Relaxed structures from a DFT study of Be on Si's site in Si (Fd-3m)

They can include metastable forms and reference structures, such as a clean host or a free molecule. Learned potentials proposed many of the starting structures, and made any amorphous part.

A periodic cell (BeSi215), relaxed in HSE06:
216
Lattice="16.3327 0 0 0 0 16.3327 0 -16.3327 0" pbc="T T T"
Si 3.399 -2.063 0.641
Si 0.68 -15.663 0.673
Si 6.126 -15.651 0.676
Si 11.572 -15.655 0.674
Si 3.399 -12.93 0.68
Si 8.851 -12.93 0.68
Si 14.293 -12.93 0.68
Si 0.68 -10.197 0.688
Si 6.126 -10.209 0.685
Si 11.572 -10.205 0.686
Si 3.399 -7.464 0.719
Si 8.845 -7.486 0.683
Si 14.304 -7.465 0.686
Be 0.784 -4.764 0.68
Si 6.123 -4.764 0.68
Si 11.57 -4.764 0.68
Si 14.304 -2.063 0.675
Si 8.845 -2.042 0.678
Si 15.655 -3.505 1.939
Si 4.758 -14.298 2.037
Si 10.21 -14.295 2.04
Si 15.657 -14.295 2.035
Si 2.042 -11.566 2.043
Si 7.485 -11.575 2.043
Si 12.933 -11.569 2.043
Si 10.201 -8.851 2.045
Si 4.765 -8.846 2.045
Si 1.963 -6.065 1.981
Si 7.482 -6.126 2.042
Si 4.744 -3.411 2.033
Si 10.203 -3.405 2.039
Si 2.041 -0.708 2.018
Si 7.48 -0.684 2.038
Si 12.931 -0.689 2.032
Si 15.655 -8.834 2.052
Si 12.914 -6.134 2.05
Si 0.679 -2.109 3.335
Si 3.395 -15.666 3.391
Si 8.847 -15.658 3.398
Si 14.299 -15.665 3.39
Si 0.68 -12.931 3.4
Si 6.121 -12.937 3.401
Si 11.574 -12.936 3.4
Si 3.405 -10.207 3.406
Si 8.846 -10.215 3.406
Si 14.294 -10.205 3.402
Si 0.715 -7.474 3.39
Si 6.13 -7.491 3.408
Si 11.559 -7.493 3.409
Si 3.399 -4.803 3.381
Si 8.845 -4.766 3.402
Si 14.304 -4.769 3.381
Si 6.118 -2.05 3.394
Si 11.574 -2.049 3.395
Si 2.041 -3.426 4.736
Si 15.657 -0.717 4.727
Si 2.04 -14.299 4.755
Si 7.484 -14.296 4.761
Si 12.936 -14.299 4.759
Si 4.762 -11.573 4.764
Si 10.211 -11.574 4.764
Si 15.654 -11.569 4.763
Si 7.488 -8.852 4.769
Si 2.038 -8.848 4.765
Si 12.929 -8.849 4.765
Si 4.765 -6.128 4.762
Si 10.201 -6.128 4.768
Si 15.655 -6.136 4.75
Si 7.48 -3.406 4.76
Si 12.931 -3.412 4.755
Si 4.757 -0.689 4.755
Si 10.209 -0.685 4.759
Si 0.683 -15.673 6.104
Si 6.122 -15.657 6.12
Si 11.574 -15.658 6.119
Si 3.401 -12.935 6.123
Si 8.848 -12.934 6.123
Si 14.296 -12.934 6.121
Si 0.684 -10.21 6.126
Si 6.123 -10.211 6.127
Si 11.571 -10.211 6.127
Si 3.405 -7.489 6.124
Si 8.846 -7.489 6.132
Si 14.294 -7.486 6.122
Si 0.68 -4.771 6.114
Si 6.126 -4.768 6.125
Si 11.572 -4.77 6.121
Si 3.395 -2.053 6.11
Si 14.299 -2.054 6.111
Si 8.847 -2.046 6.119
Si 4.762 -14.294 7.483
Si 10.21 -14.293 7.483
Si 15.654 -14.3 7.477
Si 2.04 -11.571 7.487
Si 7.486 -11.57 7.487
Si 12.934 -11.571 7.487
Si 4.762 -8.847 7.49
Si 10.211 -8.848 7.491
Si 15.654 -8.846 7.485
Si 2.042 -6.126 7.482
Si 7.485 -6.126 7.492
Si 12.933 -6.126 7.486
Si 4.758 -3.407 7.479
Si 10.21 -3.404 7.482
Si 15.657 -3.409 7.481
Si 2.04 -0.689 7.478
Si 7.484 -0.684 7.481
Si 12.936 -0.685 7.478
Si 3.401 -15.654 8.842
Si 8.848 -15.653 8.843
Si 14.296 -15.656 8.843
Si 0.683 -12.93 8.847
Si 6.124 -12.93 8.847
Si 11.572 -12.93 8.847
Si 0.68 -7.483 8.848
Si 3.399 -4.764 8.847
Si 8.851 -4.764 8.847
Si 14.294 -4.764 8.847
Si 0.68 -2.045 8.846
Si 6.121 -2.043 8.84
Si 11.574 -2.044 8.841
Si 3.401 -10.206 8.851
Si 8.848 -10.207 8.85
Si 14.296 -10.205 8.85
Si 6.121 -7.485 8.853
Si 11.574 -7.484 8.852
Si 2.04 -14.29 10.206
Si 7.486 -14.29 10.206
Si 12.934 -14.29 10.206
Si 4.762 -11.566 10.211
Si 10.21 -11.567 10.21
Si 15.654 -11.56 10.217
Si 2.04 -8.839 10.216
Si 7.484 -8.844 10.213
Si 12.936 -8.843 10.215
Si 4.758 -6.12 10.215
Si 10.21 -6.123 10.212
Si 15.657 -6.119 10.212
Si 2.042 -3.401 10.211
Si 7.485 -3.401 10.202
Si 12.933 -3.401 10.208
Si 4.762 -0.68 10.204
Si 10.211 -0.68 10.203
Si 15.654 -0.681 10.208
Si 0.684 -15.65 11.567
Si 6.123 -15.65 11.566
Si 11.571 -15.65 11.566
Si 3.401 -12.926 11.571
Si 8.848 -12.926 11.57
Si 14.296 -12.926 11.572
Si 0.683 -10.188 11.589
Si 6.122 -10.203 11.574
Si 11.574 -10.202 11.574
Si 3.395 -7.475 11.583
Si 8.847 -7.482 11.574
Si 14.299 -7.474 11.582
Si 0.68 -4.756 11.58
Si 6.126 -4.759 11.568
Si 11.572 -4.758 11.572
Si 3.405 -2.038 11.57
Si 8.846 -2.038 11.561
Si 14.294 -2.042 11.572
Si 4.762 -14.287 12.93
Si 10.211 -14.286 12.929
Si 15.654 -14.292 12.93
Si 2.04 -11.561 12.938
Si 7.484 -11.564 12.933
Si 12.936 -11.562 12.934
Si 4.757 -8.838 12.938
Si 10.209 -8.843 12.934
Si 7.48 -6.121 12.934
Si 12.931 -6.116 12.938
Si 4.765 -3.4 12.931
Si 10.201 -3.399 12.925
Si 15.655 -3.392 12.943
Si 2.038 -0.679 12.928
Si 7.488 -0.676 12.925
Si 12.929 -0.679 12.928
Si 15.657 -8.811 12.966
Si 2.041 -6.102 12.957
Si 3.405 -15.653 14.288
Si 14.294 -15.655 14.291
Si 8.846 -15.645 14.288
Si 0.68 -12.929 14.294
Si 6.121 -12.924 14.292
Si 11.574 -12.924 14.293
Si 3.395 -10.194 14.302
Si 8.847 -10.203 14.295
Si 14.299 -10.195 14.303
Si 6.118 -7.477 14.299
Si 11.574 -7.478 14.298
Si 8.845 -4.761 14.291
Si 14.304 -4.758 14.312
Si 3.399 -4.725 14.312
Si 0.715 -2.053 14.303
Si 6.13 -2.036 14.286
Si 11.559 -2.035 14.284
Si 0.679 -7.418 14.359
Si 12.914 -3.394 15.643
Si 4.765 -0.682 15.649
Si 10.201 -0.676 15.649
Si 15.655 -0.694 15.641
Si 2.042 -14.294 15.651
Si 7.485 -14.285 15.651
Si 12.933 -14.291 15.65
Si 4.758 -11.562 15.656
Si 10.21 -11.565 15.653
Si 15.657 -11.565 15.658
Si 2.041 -8.819 15.675
Si 7.48 -8.843 15.655
Si 12.931 -8.839 15.661
Si 4.744 -6.117 15.66
Si 10.203 -6.122 15.654
Si 1.964 -3.463 15.712
Si 7.482 -3.402 15.651
Si 15.654 -6.022 15.755

A periodic cell (BeSi215, charge -2), relaxed in HSE06:
216
Lattice="16.3327 0 0 0 0 16.3327 0 -16.3327 0" pbc="T T T"
Si 3.373 -12.96 0.645
Si 14.321 -2.012 0.645
Be 0.68 -15.653 0.681
Si 6.109 -15.652 0.681
Si 11.585 -15.652 0.681
Si 14.321 -12.96 0.716
Si 8.847 -12.933 0.681
Si 0.681 -10.224 0.681
Si 6.122 -10.211 0.677
Si 11.572 -10.211 0.684
Si 3.399 -7.486 0.681
Si 8.847 -7.486 0.681
Si 14.294 -7.486 0.681
Si 6.122 -4.761 0.684
Si 11.572 -4.761 0.677
Si 0.681 -4.748 0.681
Si 3.373 -2.012 0.716
Si 8.847 -2.038 0.681
Si 15.74 -14.379 1.954
Si 4.737 -14.294 2.039
Si 10.214 -14.294 2.039
Si 2.039 -11.596 2.039
Si 7.482 -11.573 2.041
Si 12.94 -11.579 2.03
Si 4.76 -8.851 2.041
Si 15.655 -8.853 2.039
Si 10.209 -8.848 2.04
Si 2.039 -6.118 2.039
Si 7.485 -6.124 2.04
Si 12.934 -6.121 2.041
Si 4.754 -3.393 2.03
Si 10.212 -3.399 2.041
Si 15.655 -3.376 2.039
Si 7.479 -0.678 2.039
Si 12.957 -0.678 2.039
Si 1.954 -0.593 1.954
Si 3.373 -15.687 3.373
Si 8.847 -15.652 3.399
Si 14.321 -15.617 3.373
Si 0.645 -12.96 3.373
Si 6.114 -12.939 3.393
Si 11.576 -12.931 3.401
Si 3.394 -10.219 3.393
Si 8.846 -10.211 3.401
Si 14.292 -10.215 3.401
Si 0.681 -7.486 3.399
Si 6.122 -7.486 3.401
Si 11.572 -7.485 3.401
Si 3.401 -4.756 3.401
Si 8.848 -4.761 3.401
Si 14.3 -4.753 3.393
Si 0.716 -2.012 3.373
Si 6.117 -2.04 3.401
Si 11.58 -2.032 3.393
Si 2.039 -14.294 4.737
Si 15.655 -0.678 4.737
Si 7.482 -14.292 4.76
Si 12.939 -14.303 4.754
Si 4.76 -11.573 4.76
Si 10.21 -11.572 4.76
Si 15.664 -11.579 4.754
Si 2.041 -8.851 4.76
Si 7.485 -8.848 4.762
Si 12.933 -8.849 4.76
Si 4.76 -6.123 4.76
Si 10.209 -6.124 4.762
Si 15.652 -6.121 4.76
Si 2.03 -3.393 4.754
Si 7.484 -3.399 4.76
Si 12.934 -3.399 4.76
Si 4.754 -0.669 4.754
Si 10.212 -0.68 4.76
Si 0.681 -15.652 6.109
Si 6.122 -15.656 6.122
Si 11.572 -15.649 6.122
Si 3.394 -12.939 6.114
Si 8.846 -12.932 6.122
Si 14.292 -12.931 6.117
Si 0.677 -10.211 6.122
Si 6.122 -10.211 6.122
Si 11.571 -10.21 6.123
Si 3.401 -7.486 6.122
Si 8.847 -7.486 6.123
Si 14.293 -7.485 6.122
Si 0.684 -4.761 6.122
Si 6.123 -4.762 6.123
Si 11.572 -4.761 6.122
Si 3.401 -2.04 6.117
Si 8.848 -2.04 6.122
Si 14.3 -2.032 6.114
Si 4.76 -14.291 7.482
Si 10.209 -14.293 7.485
Si 15.655 -14.294 7.479
Si 2.041 -11.573 7.482
Si 7.485 -11.571 7.485
Si 12.934 -11.572 7.484
Si 4.762 -8.848 7.485
Si 10.209 -8.848 7.485
Si 15.654 -8.848 7.485
Si 2.04 -6.124 7.485
Si 7.485 -6.124 7.485
Si 12.932 -6.124 7.485
Si 4.76 -3.399 7.484
Si 10.209 -3.401 7.485
Si 15.652 -3.399 7.482
Si 2.039 -0.678 7.479
Si 7.485 -0.679 7.485
Si 12.934 -0.68 7.482
Si 3.399 -15.652 8.847
Si 8.847 -15.652 8.847
Si 14.294 -15.652 8.847
Si 0.681 -12.933 8.847
Si 6.122 -12.932 8.846
Si 11.572 -12.932 8.847
Si 3.401 -10.211 8.846
Si 8.847 -10.21 8.847
Si 14.293 -10.211 8.847
Si 0.681 -7.486 8.847
Si 6.123 -7.486 8.847
Si 11.571 -7.486 8.847
Si 3.401 -4.761 8.847
Si 8.847 -4.762 8.847
Si 14.293 -4.761 8.846
Si 0.681 -2.038 8.847
Si 6.122 -2.04 8.847
Si 11.572 -2.04 8.846
Si 2.039 -14.294 10.215
Si 7.485 -14.293 10.209
Si 12.934 -14.291 10.212
Si 4.76 -11.572 10.21
Si 10.209 -11.571 10.209
Si 15.652 -11.573 10.212
Si 2.04 -8.848 10.209
Si 7.485 -8.848 10.209
Si 12.932 -8.848 10.209
Si 4.762 -6.124 10.209
Si 10.209 -6.124 10.209
Si 15.654 -6.124 10.209
Si 2.041 -3.399 10.212
Si 7.485 -3.401 10.209
Si 12.933 -3.399 10.21
Si 4.76 -0.68 10.212
Si 10.209 -0.679 10.209
Si 15.655 -0.678 10.214
Si 0.681 -15.652 11.585
Si 11.572 -15.656 11.572
Si 6.122 -15.649 11.572
Si 3.402 -12.931 11.576
Si 8.847 -12.932 11.572
Si 14.3 -12.939 11.58
Si 0.684 -10.211 11.572
Si 6.123 -10.21 11.571
Si 11.572 -10.211 11.572
Si 3.401 -7.485 11.572
Si 8.847 -7.486 11.571
Si 14.293 -7.486 11.572
Si 0.677 -4.761 11.572
Si 6.122 -4.761 11.572
Si 11.571 -4.762 11.571
Si 3.394 -2.032 11.58
Si 8.846 -2.04 11.572
Si 14.292 -2.04 11.576
Si 4.754 -14.302 12.94
Si 10.212 -14.291 12.934
Si 2.03 -11.579 12.94
Si 7.484 -11.572 12.933
Si 12.934 -11.573 12.934
Si 15.652 -8.851 12.934
Si 4.76 -8.849 12.933
Si 10.209 -8.848 12.932
Si 2.041 -6.121 12.934
Si 7.485 -6.124 12.932
Si 12.933 -6.123 12.933
Si 4.76 -3.399 12.934
Si 10.21 -3.399 12.933
Si 15.664 -3.393 12.94
Si 7.482 -0.68 12.934
Si 12.94 -0.669 12.94
Si 15.655 -14.294 12.957
Si 2.039 -0.678 12.957
Si 8.847 -15.652 14.294
Si 14.321 -15.687 14.321
Si 3.373 -15.617 14.321
Si 0.716 -12.96 14.321
Si 6.117 -12.931 14.292
Si 11.58 -12.939 14.3
Si 3.401 -10.215 14.292
Si 8.847 -10.211 14.293
Si 14.3 -10.219 14.3
Si 0.681 -7.486 14.294
Si 6.122 -7.485 14.293
Si 11.572 -7.486 14.293
Si 3.394 -4.753 14.3
Si 8.846 -4.761 14.293
Si 14.292 -4.756 14.292
Si 0.645 -2.012 14.321
Si 6.114 -2.032 14.3
Si 11.576 -2.04 14.292
Si 1.953 -14.379 15.74
Si 7.479 -14.294 15.655
Si 12.957 -14.294 15.655
Si 4.754 -11.579 15.663
Si 10.212 -11.573 15.652
Si 15.655 -11.596 15.655
Si 2.039 -8.853 15.655
Si 12.934 -8.851 15.652
Si 7.485 -8.848 15.654
Si 4.76 -6.121 15.652
Si 10.209 -6.124 15.654
Si 15.655 -6.118 15.655
Si 2.039 -3.376 15.655
Si 7.482 -3.399 15.653
Si 12.939 -3.393 15.664
Si 4.737 -0.678 15.655
Si 10.214 -0.678 15.655
Si 15.74 -0.593 15.74

A periodic cell (BeSi215, charge -1, net moment 1 μB), relaxed in HSE06:
216
Lattice="16.3327 0 0 0 0 16.3327 0 -16.3327 0" pbc="T T T"
Be 0.739 -4.822 0.622
Si 0.683 -15.66 0.678
Si 6.126 -15.65 0.678
Si 11.578 -15.661 0.677
Si 3.4 -12.928 0.682
Si 8.848 -12.931 0.68
Si 14.293 -12.929 0.68
Si 0.677 -10.196 0.684
Si 6.117 -10.2 0.686
Si 11.567 -10.209 0.679
Si 8.845 -7.483 0.682
Si 14.304 -7.476 0.652
Si 3.365 -7.448 0.717
Si 6.113 -4.761 0.684
Si 11.577 -4.766 0.678
Si 3.392 -2.055 0.651
Si 14.323 -2.073 0.667
Si 8.846 -2.043 0.68
Si 4.764 -14.291 2.041
Si 10.213 -14.297 2.039
Si 15.657 -14.293 2.037
Si 2.04 -11.563 2.041
Si 7.484 -11.567 2.041
Si 12.932 -11.567 2.041
Si 4.749 -8.832 2.039
Si 10.207 -8.847 2.041
Si 15.652 -8.828 2.042
Si 7.48 -6.123 2.041
Si 12.937 -6.138 2.033
Si 1.951 -6.035 2.007
Si 15.702 -3.453 1.991
Si 4.744 -3.402 2.042
Si 10.21 -3.408 2.037
Si 2.055 -0.688 2.032
Si 7.483 -0.683 2.041
Si 12.948 -0.698 2.03
Si 3.402 -15.654 3.4
Si 8.85 -15.657 3.4
Si 14.3 -15.664 3.393
Si 0.681 -12.929 3.401
Si 6.125 -12.931 3.403
Si 11.574 -12.934 3.4
Si 3.402 -10.204 3.405
Si 8.847 -10.209 3.403
Si 14.297 -10.202 3.397
Si 0.71 -7.476 3.389
Si 6.121 -7.486 3.405
Si 11.571 -7.485 3.4
Si 3.392 -4.794 3.389
Si 8.846 -4.765 3.401
Si 14.323 -4.777 3.371
Si 0.694 -2.074 3.371
Si 11.58 -2.051 3.393
Si 6.118 -2.047 3.397
Si 12.948 -3.414 4.746
Si 15.663 -0.699 4.746
Si 2.044 -14.291 4.762
Si 7.489 -14.294 4.762
Si 12.936 -14.299 4.758
Si 4.763 -11.568 4.763
Si 10.21 -11.572 4.762
Si 15.653 -11.567 4.762
Si 2.036 -8.847 4.765
Si 7.485 -8.847 4.763
Si 12.932 -8.847 4.762
Si 4.764 -6.12 4.765
Si 10.208 -6.127 4.762
Si 15.662 -6.138 4.756
Si 2.055 -3.412 4.756
Si 7.483 -3.403 4.762
Si 4.764 -0.682 4.762
Si 10.215 -0.687 4.758
Si 0.685 -15.661 6.116
Si 6.126 -15.654 6.123
Si 11.574 -15.657 6.12
Si 3.403 -12.929 6.126
Si 8.848 -12.932 6.124
Si 14.294 -12.934 6.12
Si 0.683 -10.209 6.127
Si 6.124 -10.207 6.126
Si 11.571 -10.209 6.123
Si 3.403 -7.487 6.123
Si 8.846 -7.486 6.126
Si 14.294 -7.485 6.123
Si 0.683 -4.766 6.117
Si 6.126 -4.766 6.127
Si 11.578 -4.768 6.116
Si 14.3 -2.051 6.114
Si 3.402 -2.045 6.123
Si 8.85 -2.045 6.12
Si 4.764 -14.291 7.486
Si 10.211 -14.294 7.483
Si 15.654 -14.297 7.48
Si 2.041 -11.568 7.489
Si 7.486 -11.569 7.486
Si 12.932 -11.572 7.484
Si 4.761 -8.845 7.489
Si 10.208 -8.848 7.486
Si 15.653 -8.847 7.487
Si 2.042 -6.125 7.485
Si 7.485 -6.124 7.489
Si 12.932 -6.127 7.486
Si 4.764 -3.403 7.486
Si 10.213 -3.405 7.48
Si 15.657 -3.408 7.484
Si 2.044 -0.683 7.486
Si 7.489 -0.682 7.483
Si 12.936 -0.687 7.478
Si 3.403 -15.651 8.848
Si 8.848 -15.653 8.846
Si 14.294 -15.657 8.843
Si 0.681 -12.931 8.846
Si 6.124 -12.928 8.849
Si 11.57 -12.931 8.846
Si 8.845 -10.207 8.849
Si 14.291 -10.209 8.847
Si 0.679 -7.483 8.849
Si 11.568 -7.486 8.848
Si 3.4 -4.763 8.849
Si 8.848 -4.764 8.846
Si 14.293 -4.765 8.848
Si 0.681 -2.043 8.848
Si 6.125 -2.042 8.847
Si 11.574 -2.045 8.843
Si 3.4 -10.204 8.852
Si 6.12 -7.483 8.852
Si 2.041 -14.288 10.209
Si 7.486 -14.291 10.208
Si 12.932 -14.294 10.205
Si 4.762 -11.566 10.212
Si 10.208 -11.569 10.208
Si 15.653 -11.567 10.21
Si 2.039 -8.84 10.217
Si 7.482 -8.845 10.212
Si 12.931 -8.847 10.209
Si 4.757 -6.122 10.217
Si 10.205 -6.124 10.209
Si 15.653 -6.123 10.214
Si 2.04 -3.404 10.214
Si 7.484 -3.403 10.21
Si 12.932 -3.403 10.21
Si 4.763 -0.681 10.209
Si 10.21 -0.682 10.205
Si 15.653 -0.683 10.21
Si 0.683 -15.65 11.568
Si 6.124 -15.651 11.57
Si 11.571 -15.654 11.568
Si 3.4 -12.925 11.574
Si 8.845 -12.928 11.57
Si 14.291 -12.93 11.568
Si 0.676 -10.2 11.577
Si 6.119 -10.202 11.575
Si 11.568 -10.207 11.57
Si 3.39 -7.473 11.586
Si 8.842 -7.483 11.574
Si 14.289 -7.486 11.573
Si 0.677 -4.761 11.581
Si 6.117 -4.759 11.577
Si 11.567 -4.766 11.568
Si 3.402 -2.04 11.573
Si 8.847 -2.042 11.568
Si 14.297 -2.047 11.575
Si 4.761 -14.288 12.932
Si 10.208 -14.291 12.929
Si 15.653 -14.29 12.93
Si 2.039 -11.56 12.937
Si 7.482 -11.566 12.932
Si 12.931 -11.568 12.93
Si 4.756 -8.839 12.938
Si 10.205 -8.845 12.932
Si 15.655 -8.831 12.946
Si 7.477 -6.122 12.937
Si 12.929 -6.119 12.93
Si 4.749 -3.406 12.945
Si 10.207 -3.403 12.93
Si 15.652 -3.402 12.949
Si 2.036 -0.68 12.93
Si 7.485 -0.681 12.93
Si 12.932 -0.682 12.93
Si 2.03 -6.113 12.962
Si 3.403 -15.654 14.291
Si 8.846 -15.651 14.291
Si 14.294 -15.654 14.292
Si 0.679 -12.928 14.294
Si 6.12 -12.925 14.294
Si 11.568 -12.929 14.291
Si 3.39 -10.191 14.304
Si 8.842 -10.204 14.294
Si 14.289 -10.204 14.292
Si 6.108 -7.473 14.304
Si 11.571 -7.487 14.291
Si 0.645 -7.448 14.33
Si 8.845 -4.763 14.294
Si 14.304 -4.793 14.302
Si 3.365 -4.727 14.329
Si 0.71 -2.055 14.302
Si 6.121 -2.04 14.291
Si 11.571 -2.044 14.292
Si 12.937 -3.412 15.639
Si 15.661 -0.688 15.639
Si 2.042 -14.292 15.652
Si 7.485 -14.288 15.653
Si 12.932 -14.291 15.65
Si 4.757 -11.56 15.655
Si 10.205 -11.568 15.653
Si 15.653 -11.563 15.654
Si 2.03 -8.815 15.664
Si 7.477 -8.84 15.655
Si 12.929 -8.847 15.658
Si 4.732 -6.113 15.664
Si 10.209 -6.125 15.652
Si 15.686 -6.034 15.743
Si 1.951 -3.438 15.743
Si 7.48 -3.404 15.654
Si 4.764 -0.68 15.658
Si 10.208 -0.683 15.65

A periodic cell (BeSi215), relaxed in HSE06:
216
Lattice="16.3327 0 0 0 0 16.3327 0 -16.3327 0" pbc="T T T"
Si 14.312 -7.482 0.642
Si 0.68 -15.653 0.681
Si 6.121 -15.654 0.687
Si 11.572 -15.654 0.674
Si 3.403 -12.928 0.683
Si 8.847 -12.933 0.681
Si 14.291 -12.928 0.678
Si 0.68 -10.206 0.681
Si 6.126 -10.209 0.685
Si 11.568 -10.209 0.676
Si 3.381 -7.482 0.719
Si 8.847 -7.482 0.681
Be 0.682 -4.867 0.679
Si 6.114 -4.763 0.688
Si 11.58 -4.763 0.673
Si 3.381 -2.053 0.686
Si 14.312 -2.053 0.675
Si 8.847 -2.044 0.681
Si 15.754 -3.404 1.939
Si 4.768 -14.284 2.045
Si 10.212 -14.293 2.04
Si 15.654 -14.286 2.039
Si 2.042 -11.565 2.043
Si 7.492 -11.567 2.043
Si 12.934 -11.563 2.038
Si 4.762 -8.848 2.045
Si 10.215 -8.841 2.037
Si 15.66 -8.827 2.034
Si 7.482 -6.124 2.043
Si 12.957 -6.124 2.018
Si 1.981 -6.047 1.981
Si 10.212 -3.407 2.035
Si 7.486 -0.683 2.043
Si 12.938 -0.681 2.033
Si 4.75 -3.405 2.053
Si 2.051 -0.664 2.05
Si 14.359 -4.762 3.335
Si 8.852 -15.657 3.401
Si 14.298 -15.657 3.395
Si 3.409 -15.641 3.41
Si 0.683 -12.928 3.403
Si 6.132 -12.928 3.406
Si 11.574 -12.93 3.399
Si 3.408 -10.213 3.408
Si 8.853 -10.204 3.402
Si 14.299 -10.201 3.394
Si 0.719 -7.482 3.381
Si 6.124 -7.488 3.406
Si 11.583 -7.478 3.392
Si 3.39 -4.798 3.39
Si 8.848 -4.763 3.4
Si 0.686 -2.053 3.381
Si 6.122 -2.044 3.402
Si 11.582 -2.049 3.39
Si 15.675 -6.124 4.736
Si 12.966 -3.407 4.727
Si 2.045 -14.284 4.768
Si 7.491 -14.294 4.765
Si 12.934 -14.292 4.76
Si 4.769 -11.571 4.769
Si 10.213 -11.567 4.761
Si 15.655 -11.563 4.76
Si 2.045 -8.848 4.762
Si 7.49 -8.845 4.764
Si 12.938 -8.84 4.755
Si 4.765 -6.121 4.765
Si 10.216 -6.122 4.755
Si 2.052 -3.405 4.75
Si 7.485 -3.404 4.763
Si 4.765 -0.679 4.766
Si 10.215 -0.686 4.76
Si 15.661 -0.681 4.755
Si 0.687 -15.654 6.121
Si 6.127 -15.654 6.127
Si 11.574 -15.657 6.119
Si 3.406 -12.928 6.132
Si 8.85 -12.93 6.124
Si 14.295 -12.93 6.12
Si 0.685 -10.209 6.126
Si 6.127 -10.206 6.128
Si 11.574 -10.205 6.12
Si 3.406 -7.488 6.124
Si 8.851 -7.483 6.123
Si 14.302 -7.478 6.111
Si 0.688 -4.763 6.114
Si 6.126 -4.767 6.126
Si 11.589 -4.765 6.104
Si 3.402 -2.044 6.122
Si 8.85 -2.046 6.122
Si 14.303 -2.049 6.111
Si 4.765 -14.294 7.491
Si 10.21 -14.293 7.484
Si 15.653 -14.293 7.482
Si 2.043 -11.567 7.492
Si 7.487 -11.569 7.487
Si 12.933 -11.567 7.481
Si 4.764 -8.845 7.49
Si 10.211 -8.844 7.483
Si 15.656 -8.841 7.479
Si 2.043 -6.125 7.482
Si 7.487 -6.123 7.487
Si 12.938 -6.122 7.478
Si 4.763 -3.404 7.485
Si 10.217 -3.404 7.477
Si 15.658 -3.407 7.482
Si 2.043 -0.683 7.486
Si 7.487 -0.684 7.487
Si 12.934 -0.686 7.478
Si 8.847 -15.655 8.847
Si 14.293 -15.657 8.841
Si 0.68 -12.933 8.847
Si 11.57 -12.93 8.843
Si 8.847 -10.207 8.847
Si 14.292 -10.204 8.84
Si 0.68 -7.482 8.847
Si 11.571 -7.483 8.842
Si 3.399 -4.763 8.848
Si 8.847 -4.765 8.847
Si 14.294 -4.763 8.846
Si 0.68 -2.044 8.847
Si 11.572 -2.046 8.843
Si 3.4 -15.657 8.853
Si 6.123 -12.93 8.851
Si 3.401 -10.204 8.853
Si 6.123 -7.483 8.852
Si 6.121 -2.046 8.851
Si 2.04 -14.293 10.212
Si 7.483 -14.293 10.21
Si 12.929 -14.294 10.203
Si 4.761 -11.567 10.213
Si 10.206 -11.569 10.207
Si 15.65 -11.567 10.202
Si 2.037 -8.841 10.215
Si 7.483 -8.844 10.211
Si 12.93 -8.845 10.204
Si 4.755 -6.122 10.216
Si 10.206 -6.123 10.206
Si 15.651 -6.125 10.211
Si 2.035 -3.407 10.212
Si 7.477 -3.404 10.217
Si 12.931 -3.404 10.209
Si 4.759 -0.686 10.215
Si 10.206 -0.684 10.206
Si 15.65 -0.683 10.208
Si 0.674 -15.654 11.572
Si 6.119 -15.657 11.574
Si 11.566 -15.654 11.566
Si 3.398 -12.93 11.574
Si 8.843 -12.93 11.57
Si 14.288 -12.928 11.562
Si 0.676 -10.209 11.568
Si 6.12 -10.205 11.574
Si 11.566 -10.206 11.566
Si 3.391 -7.478 11.583
Si 8.842 -7.483 11.571
Si 14.288 -7.488 11.57
Si 0.673 -4.763 11.58
Si 6.104 -4.765 11.59
Si 11.567 -4.767 11.567
Si 3.39 -2.049 11.582
Si 8.843 -2.046 11.572
Si 14.291 -2.045 11.572
Si 4.759 -14.292 12.934
Si 10.203 -14.294 12.929
Si 15.649 -14.284 12.926
Si 2.038 -11.563 12.934
Si 7.481 -11.567 12.933
Si 12.925 -11.571 12.925
Si 4.755 -8.84 12.939
Si 10.204 -8.845 12.93
Si 15.649 -8.848 12.931
Si 7.478 -6.122 12.938
Si 12.928 -6.121 12.929
Si 10.208 -3.404 12.931
Si 15.641 -3.405 12.944
Si 2.032 -0.681 12.939
Si 7.478 -0.686 12.934
Si 12.928 -0.68 12.928
Si 2.018 -6.123 12.958
Si 4.727 -3.407 12.967
Si 3.395 -15.657 14.298
Si 8.841 -15.657 14.293
Si 14.284 -15.641 14.284
Si 0.678 -12.928 14.291
Si 6.119 -12.93 14.295
Si 11.561 -12.928 14.288
Si 3.394 -10.201 14.3
Si 8.84 -10.204 14.292
Si 14.286 -10.213 14.286
Si 0.641 -7.482 14.313
Si 6.11 -7.478 14.302
Si 11.57 -7.488 14.288
Si 8.846 -4.763 14.294
Si 14.303 -4.798 14.303
Si 0.675 -2.053 14.312
Si 6.111 -2.049 14.303
Si 11.572 -2.044 14.291
Si 3.334 -4.761 14.359
Si 12.925 -14.284 15.649
Si 12.931 -8.849 15.649
Si 12.943 -3.405 15.641
Si 15.643 -0.664 15.643
Si 2.039 -14.286 15.654
Si 7.482 -14.293 15.654
Si 4.76 -11.563 15.656
Si 10.202 -11.567 15.651
Si 15.651 -11.565 15.651
Si 2.033 -8.827 15.66
Si 7.479 -8.841 15.657
Si 4.736 -6.123 15.675
Si 10.211 -6.125 15.651
Si 15.712 -6.047 15.713
Si 7.481 -3.407 15.658
Si 4.755 -0.681 15.661
Si 10.208 -0.683 15.65
Si 1.938 -3.404 15.756
